Relaxed surfaces of Sn (Cmcm)

Miller indices refer to the conventional cell with roughly a = 4.6 Å, b = 12.9 Å, c = 15.2 Å. A slab's termination, or an adsorbate's site, needn't be the most stable one. Unless it was free, the lattice is the bulk crystal's, which may come from another functional.

A (031) slab (Sn144), relaxed in r2SCAN+rVV10 with the first 56 atoms held:
144
Lattice="9.2135 0 0 0 47.3455 0 0 0 26.677" pbc="T T F"
Sn 2.303 5.551 11.079
Sn 6.91 5.551 11.079
Sn 0 9.578 11.281
Sn 4.607 9.578 11.281
Sn 0 19.776 11.268
Sn 4.607 19.776 11.268
Sn 0 43.493 11.425
Sn 4.607 43.493 11.425
Sn 2.303 41.829 11.726
Sn 6.91 41.829 11.726
Sn 2.303 18.201 11.882
Sn 6.91 18.201 11.882
Sn 2.303 28.399 11.87
Sn 6.91 28.399 11.87
Sn 0 32.426 12.071
Sn 4.607 32.426 12.071
Sn 0 24.622 12.379
Sn 4.607 24.622 12.379
Sn 0 2.065 12.622
Sn 4.607 2.065 12.622
Sn 0 4.931 12.593
Sn 4.607 4.931 12.593
Sn 0 29.72 12.836
Sn 4.607 29.72 12.836
Sn 0 21.916 13.143
Sn 4.607 21.916 13.143
Sn 2.303 25.942 13.345
Sn 6.91 25.942 13.345
Sn 2.303 36.141 13.332
Sn 6.91 36.141 13.332
Sn 2.303 12.512 13.489
Sn 6.91 12.512 13.489
Sn 0 10.849 13.79
Sn 4.607 10.849 13.79
Sn 0 34.566 13.946
Sn 4.607 34.566 13.946
Sn 0 44.764 13.934
Sn 4.607 44.764 13.934
Sn 2.303 1.445 14.135
Sn 6.91 1.445 14.135
Sn 2.303 40.987 14.443
Sn 6.91 40.987 14.443
Sn 2.303 18.43 14.686
Sn 6.91 18.43 14.686
Sn 2.303 21.296 14.657
Sn 6.91 21.296 14.657
Sn 2.303 46.084 14.9
Sn 6.91 46.084 14.9
Sn 2.303 38.28 15.208
Sn 6.91 38.28 15.208
Sn 0 5.16 15.396
Sn 4.607 5.16 15.396
Sn 0 42.307 15.409
Sn 4.607 42.307 15.409
Sn 0 28.877 15.553
Sn 4.607 28.877 15.553
Sn 4.184 11.317 6.904
Sn 8.758 11.342 6.933
Sn 2.85 32.262 7.792
Sn 7.491 32.255 7.808
Sn 0.134 39.396 7.829
Sn 4.707 39.354 7.82
Sn 1.841 9.889 7.899
Sn 6.452 9.852 7.937
Sn 5.196 34.019 7.933
Sn 0.584 34.064 7.934
Sn 8.892 16.385 7.963
Sn 1.159 47.141 8.093
Sn 5.154 19.977 8.365
Sn 7.564 42.836 8.51
Sn 2.914 42.664 8.58
Sn 5.153 44.428 8.719
Sn 7.115 3.669 8.771
Sn 7.935 18.968 8.846
Sn 0.67 44.429 8.79
Sn 1.841 27.759 9.044
Sn 6.444 27.759 9.048
Sn 0.122 36.728 9.044
Sn 4.75 36.683 9.018
Sn 4.322 17.275 9.053
Sn 3.724 46.807 9.268
Sn 7.009 40.109 9.415
Sn 2.425 39.956 9.515
Sn 2.442 3.15 9.633
Sn 0.142 11.994 9.741
Sn 4.709 11.983 9.713
Sn 9.156 1.787 9.777
Sn 5.011 1.916 9.766
Sn 1.841 16.129 9.933
Sn 6.751 16.059 9.973
Sn 4.12 26.274 10.037
Sn 8.732 26.278 10.039
Sn 2.292 8.29 10.28
Sn 6.901 8.28 10.32
Sn 6.9 33.148 10.539
Sn 2.291 33.161 10.533
Sn 2.427 36.05 10.528
Sn 7.03 36.03 10.536
Sn 2.416 13.424 10.722
Sn 6.998 13.337 10.759
Sn 2.255 14.037 15.921
Sn 2.309 27.185 15.875
Sn 6.895 27.214 15.851
Sn 2.382 3.521 16.134
Sn 6.952 3.578 16.106
Sn 7.204 13.685 16.104
Sn 9.206 17.532 16.063
Sn 4.808 15.161 16.274
Sn 4.607 17.971 16.29
Sn 4.601 37.164 16.375
Sn 9.21 37.167 16.366
Sn 5.039 9.86 16.48
Sn 9.171 10.149 16.538
Sn 2.587 11.286 16.721
Sn 0.027 34.314 16.802
Sn 4.638 34.293 16.78
Sn 9.062 7.39 17.203
Sn 4.13 7.262 17.282
Sn 1.824 44.49 17.265
Sn 6.425 44.481 17.257
Sn 0.105 20.016 17.447
Sn 0.098 15.058 17.536
Sn 6.831 21.448 17.511
Sn 2.53 21.532 17.503
Sn 8.124 23.927 17.934
Sn 6.978 11.44 17.971
Sn 0.154 30.401 17.961
Sn 6.647 6.169 18.173
Sn 4.728 29.921 18.213
Sn 4.132 43.021 18.222
Sn 8.747 43.023 18.219
Sn 6.911 31.704 18.284
Sn 2.584 31.766 18.287
Sn 1 4.453 18.434
Sn 2.69 26.218 18.545
Sn 4.628 19.832 18.593
Sn 6.909 26.379 18.581
Sn 6.928 34.493 18.553
Sn 2.342 34.553 18.551
Sn 0.251 27.677 18.778
Sn 7.448 3.49 19.004
Sn 1.456 23.675 19.053
Sn 1.961 7.053 19.238
Sn 4.723 27.643 20.068

A (031) slab (Sn144), relaxed in r2SCAN+rVV10 with the first 56 atoms held:
144
Lattice="9.2135 0 0 0 47.3455 0 0 0 26.677" pbc="T T F"
Sn 2.303 5.551 11.079
Sn 6.91 5.551 11.079
Sn 0 9.578 11.281
Sn 4.607 9.578 11.281
Sn 0 19.776 11.268
Sn 4.607 19.776 11.268
Sn 0 43.493 11.425
Sn 4.607 43.493 11.425
Sn 2.303 41.829 11.726
Sn 6.91 41.829 11.726
Sn 2.303 18.201 11.882
Sn 6.91 18.201 11.882
Sn 2.303 28.399 11.87
Sn 6.91 28.399 11.87
Sn 0 32.426 12.071
Sn 4.607 32.426 12.071
Sn 0 24.622 12.379
Sn 4.607 24.622 12.379
Sn 0 2.065 12.622
Sn 4.607 2.065 12.622
Sn 0 4.931 12.593
Sn 4.607 4.931 12.593
Sn 0 29.72 12.836
Sn 4.607 29.72 12.836
Sn 0 21.916 13.143
Sn 4.607 21.916 13.143
Sn 2.303 25.942 13.345
Sn 6.91 25.942 13.345
Sn 2.303 36.141 13.332
Sn 6.91 36.141 13.332
Sn 2.303 12.512 13.489
Sn 6.91 12.512 13.489
Sn 0 10.849 13.79
Sn 4.607 10.849 13.79
Sn 0 34.566 13.946
Sn 4.607 34.566 13.946
Sn 0 44.764 13.934
Sn 4.607 44.764 13.934
Sn 2.303 1.445 14.135
Sn 6.91 1.445 14.135
Sn 2.303 40.987 14.443
Sn 6.91 40.987 14.443
Sn 2.303 18.43 14.686
Sn 6.91 18.43 14.686
Sn 2.303 21.296 14.657
Sn 6.91 21.296 14.657
Sn 2.303 46.084 14.9
Sn 6.91 46.084 14.9
Sn 2.303 38.28 15.208
Sn 6.91 38.28 15.208
Sn 0 5.16 15.396
Sn 4.607 5.16 15.396
Sn 0 42.307 15.409
Sn 4.607 42.307 15.409
Sn 0 28.877 15.553
Sn 4.607 28.877 15.553
Sn 4.221 11.296 6.89
Sn 8.796 11.325 6.921
Sn 1.936 32.194 7.763
Sn 6.549 32.188 7.753
Sn 6.491 9.837 7.923
Sn 1.879 9.869 7.886
Sn 4.215 33.992 7.885
Sn 8.818 34 7.88
Sn 4.701 39.308 7.872
Sn 0.132 39.373 7.862
Sn 8.93 16.399 7.958
Sn 1.157 47.114 8.093
Sn 5.165 19.98 8.363
Sn 2.892 42.609 8.613
Sn 7.543 42.77 8.57
Sn 5.122 44.393 8.692
Sn 7.103 3.648 8.785
Sn 7.947 18.976 8.839
Sn 0.636 44.391 8.766
Sn 4.372 17.266 9.049
Sn 1.829 27.761 9.045
Sn 6.432 27.759 9.047
Sn 4.556 36.628 9.041
Sn 9.142 36.668 8.985
Sn 3.703 46.755 9.328
Sn 7.011 40.021 9.489
Sn 2.429 3.129 9.646
Sn 2.42 39.885 9.587
Sn 0.139 11.987 9.732
Sn 4.696 11.977 9.704
Sn 9.139 1.754 9.779
Sn 4.999 1.879 9.766
Sn 1.88 16.136 9.926
Sn 6.8 16.052 9.971
Sn 4.102 26.261 10.031
Sn 8.713 26.265 10.029
Sn 2.293 8.288 10.285
Sn 6.901 8.279 10.322
Sn 2.31 33.132 10.5
Sn 6.929 33.103 10.494
Sn 2.222 36.023 10.538
Sn 6.879 35.987 10.546
Sn 2.408 13.424 10.72
Sn 6.992 13.325 10.753
Sn 6.895 27.203 15.848
Sn 2.213 14.024 15.933
Sn 2.307 27.188 15.855
Sn 2.385 3.514 16.137
Sn 6.95 3.573 16.102
Sn 7.163 13.681 16.105
Sn 9.206 17.521 16.054
Sn 4.768 15.149 16.278
Sn 4.605 17.959 16.286
Sn 0.004 37.194 16.269
Sn 4.969 9.871 16.486
Sn 9.086 10.146 16.544
Sn 2.502 11.273 16.739
Sn 4.63 35.162 16.745
Sn 0.023 34.399 16.826
Sn 4.605 38.046 17.015
Sn 9.068 7.386 17.206
Sn 1.714 44.471 17.228
Sn 6.315 44.498 17.242
Sn 4.137 7.251 17.291
Sn 0.054 15.055 17.536
Sn 0.021 19.986 17.462
Sn 6.746 21.423 17.515
Sn 2.456 21.494 17.502
Sn 8.053 23.89 17.924
Sn 6.904 11.449 17.98
Sn 0.067 30.36 18.025
Sn 2.561 31.641 18.012
Sn 6.774 31.616 18.023
Sn 6.659 6.158 18.178
Sn 4.051 43.011 18.218
Sn 8.646 43.03 18.214
Sn 4.66 29.789 18.275
Sn 0.991 4.428 18.434
Sn 6.833 34.339 18.385
Sn 2.426 34.358 18.394
Sn 2.583 26.177 18.513
Sn 4.558 19.8 18.6
Sn 6.816 26.324 18.568
Sn 0.145 27.633 18.79
Sn 7.437 3.466 18.999
Sn 1.381 23.637 19.038
Sn 1.962 7.027 19.237
Sn 4.625 27.512 20.092
